Relaxed surfaces of ThMnB2 (Pnma)

Miller indices refer to the conventional cell with roughly a = 6.1 Å, b = 5.3 Å, c = 6.5 Å. A slab's termination, or an adsorbate's site, needn't be the most stable one. Unless it was free, the lattice is the bulk crystal's, which may come from another functional.

A (101) slab (24 B, 12 Mn and 12 Th atoms), relaxed in r2SCAN:
48
Lattice="5.3591 0 0 0 8.9479 0 0 0 27.7252" pbc="T T F"
Th 1.34 1.519 7.796
Th 4.019 5.903 7.809
Mn 4.019 0.012 7.932
B 0.48 4.107 8.743
B 2.2 4.107 8.743
B 0.466 8.145 8.962
B 2.213 8.145 8.962
Mn 4.019 2.823 9.087
Mn 1.34 6.035 9.367
B 3.102 0.683 9.749
B 4.937 0.683 9.749
B 3.148 4.746 10.12
B 4.891 4.746 10.12
Th 4.019 7.254 10.878
Th 1.34 2.852 10.96
Mn 1.34 8.825 10.958
Th 4.019 1.319 12.284
Mn 4.019 4.316 12.294
Th 1.34 5.852 12.365
B 0.457 8.332 13.14
B 2.223 8.332 13.14
B 0.452 3.472 13.489
B 2.228 3.472 13.489
Mn 1.34 1.305 13.866
Mn 4.019 7.053 13.859
B 3.131 4.885 14.236
B 4.907 4.885 14.236
B 3.136 0.026 14.585
B 4.902 0.026 14.585
Th 4.019 2.506 15.361
Mn 1.34 4.042 15.431
Th 1.34 7.038 15.441
Th 1.34 1.104 16.847
Th 4.019 5.505 16.765
Mn 4.019 8.481 16.767
B 0.469 3.611 17.605
B 2.211 3.611 17.605
B 0.422 7.675 17.975
B 2.258 7.675 17.975
Mn 4.019 2.322 18.358
Mn 1.34 5.534 18.638
B 3.146 0.213 18.763
B 4.893 0.213 18.763
B 3.159 4.251 18.982
B 4.88 4.251 18.982
Mn 1.34 8.345 19.792
Th 1.34 2.453 19.915
Th 4.019 6.839 19.928

A (100) slab (16 B, 8 Mn and 8 Th atoms), relaxed in r2SCAN:
32
Lattice="5.3591 0 0 0 6.5326 0 0 0 26.9721" pbc="T T F"
Mn 4.019 2.351 7.941
B 0.499 3.472 8.422
B 2.181 3.472 8.422
Th 4.019 5.371 8.708
Th 1.34 1.029 8.793
B 3.119 2.967 9.842
B 4.92 2.967 9.842
Mn 1.34 4.457 10.098
Mn 4.019 1.108 10.732
B 0.44 6.29 11.072
B 2.24 6.29 11.072
Th 4.019 4.31 11.99
Th 1.34 2.239 12.061
B 3.141 0.284 12.606
B 4.898 0.284 12.606
Mn 1.34 5.392 12.921
Mn 4.019 2.124 14.05
B 0.461 3.549 14.365
B 2.219 3.549 14.365
Th 4.019 5.504 14.91
Th 1.34 1.042 14.982
B 3.12 3.021 15.9
B 4.919 3.021 15.9
Mn 1.34 4.371 16.24
Mn 4.019 1.188 16.873
B 0.439 6.23 17.129
B 2.24 6.23 17.129
Th 4.019 4.292 18.178
Th 1.34 2.1 18.264
B 3.178 0.201 18.549
B 4.86 0.201 18.549
Mn 1.34 5.612 19.029

A (112) slab (40 B, 20 Mn and 20 Th atoms), relaxed in r2SCAN:
80
Lattice="8.1309 0 0 -1.0664 10.3754 0 0 0 28.0785" pbc="T T F"
Mn 7.312 6.946 8.356
Th 4.061 1.253 8.606
Th 3.847 6.378 8.672
B 0.911 8.295 8.673
B 3.143 3.797 8.754
B 0.202 2.776 8.851
Mn 1.144 4.717 8.874
B 1.887 2.72 8.972
Th 6.063 4.088 9.021
Th 5.641 9.43 9.049
B 1.181 9.824 9.143
Mn 0.924 0.92 9.304
B 1.159 6.805 9.309
B 7.182 1.73 9.591
Mn 2.645 8.596 9.873
B -0.215 5.907 10.174
B 6.176 6.552 10.274
Mn 3.684 3.719 10.873
B 7.788 0.667 10.993
B 4.986 5.545 11.113
B 3.903 9.864 11.134
Mn 5.739 1.655 11.195
Th -0.238 8.504 11.224
Th 0.299 3.294 11.473
Th 2.638 0.92 11.628
Mn 4.707 7.779 11.558
Th 2.126 6.103 11.691
B 5.597 9.944 11.74
B 5.592 3.924 11.813
B 2.749 8.803 12.036
Mn 6.955 5.688 12.199
B 4.42 2.853 12.69
B 2.68 3.419 12.903
Mn 0.064 0.59 13.311
B 3.256 7.863 13.524
B 1.511 2.378 13.734
B 0.371 6.686 13.719
Th 4.998 0.139 13.849
Mn 1.259 8.837 13.769
Th 4.393 5.358 13.875
Th 6.665 2.991 14.23
Th 6.202 8.148 14.204
B 2.021 0.753 14.342
Mn 1.206 4.669 14.309
B 2.093 6.82 14.358
B 7.34 5.643 14.554
Mn 3.467 2.541 14.766
B -0.215 10.088 15.174
B 7.243 0.278 15.389
Mn 3.641 7.819 15.88
B -0.285 4.703 16.041
B 4.998 3.561 16.339
B 5.005 9.583 16.267
Th 0.893 2.211 16.448
Th 0.338 7.403 16.386
Mn 5.888 5.728 16.522
Th 2.165 10.211 16.604
Mn 5.924 1.476 16.884
B 6.692 3.642 16.946
Th 2.702 5.003 16.855
B 5.609 7.962 16.967
B 3.874 2.464 17.083
Mn 6.915 9.787 17.208
B 4.418 6.955 17.806
B 2.678 7.601 17.905
Mn -0.184 4.909 18.205
B 4.478 1.401 18.487
Mn 2.605 2.21 18.768
B 1.305 6.706 18.769
B 1.289 3.686 18.939
Th 4.948 4.077 19.03
B 1.639 0.412 19.102
Th 4.531 9.419 19.058
B 3.326 0.357 19.224
Mn 1.314 8.793 19.201
B -0.686 9.716 19.33
B 1.548 5.218 19.406
Th 6.748 7.13 19.407
Th 7.602 1.886 19.475
Mn 3.281 6.564 19.724

A (011) slab (24 B, 12 Mn and 12 Th atoms, net moment 0.9 μB), relaxed in r2SCAN:
48
Lattice="6.1148 0 0 0 8.4495 0 0 0 27.2669" pbc="T T F"
Th 3.493 1.695 7.987
Th 5.682 5.882 7.986
B 3.804 7.654 8.91
B 5.89 1.885 9.025
B 5.36 3.436 9.012
B 3.314 6.1 9.055
Mn 1.32 3.355 9.334
Mn 1.742 7.577 9.326
B 1.131 1.128 9.651
B 1.931 5.356 9.666
Mn 5.429 0.034 9.78
Mn 3.724 4.26 9.795
B 0.919 0.061 11.146
Th 3.162 1.603 11.205
B 2.129 4.288 11.153
Th 5.997 5.82 11.199
Th 6.036 2.552 11.849
Th 3.123 6.773 11.864
B 3.708 4.143 12.081
B 5.453 8.367 12.077
Mn 1.177 0.062 13.355
Mn 1.862 4.288 13.356
B 3.789 3.035 13.46
B 5.376 7.257 13.458
B 2.318 2.019 13.809
B 0.732 6.24 13.807
Mn 4.234 0.764 13.912
Mn 4.92 4.987 13.91
B 2.395 0.908 15.19
B 0.651 5.132 15.186
Th 0.065 2.502 15.402
Th 2.978 6.723 15.418
B 3.976 0.765 16.121
Th 2.94 3.456 16.068
B 5.186 4.987 16.114
Th 0.105 7.672 16.062
Mn 2.371 0.792 17.487
Mn 0.667 5.015 17.472
B 4.989 3.919 17.601
B 4.189 8.148 17.615
Mn 4.799 1.698 17.941
Mn 4.378 5.921 17.933
B 0.256 3.176 18.212
B 2.832 7.39 18.242
B 2.302 5.839 18.255
B 0.747 1.622 18.357
Th 2.625 3.393 19.281
Th 0.436 7.58 19.28
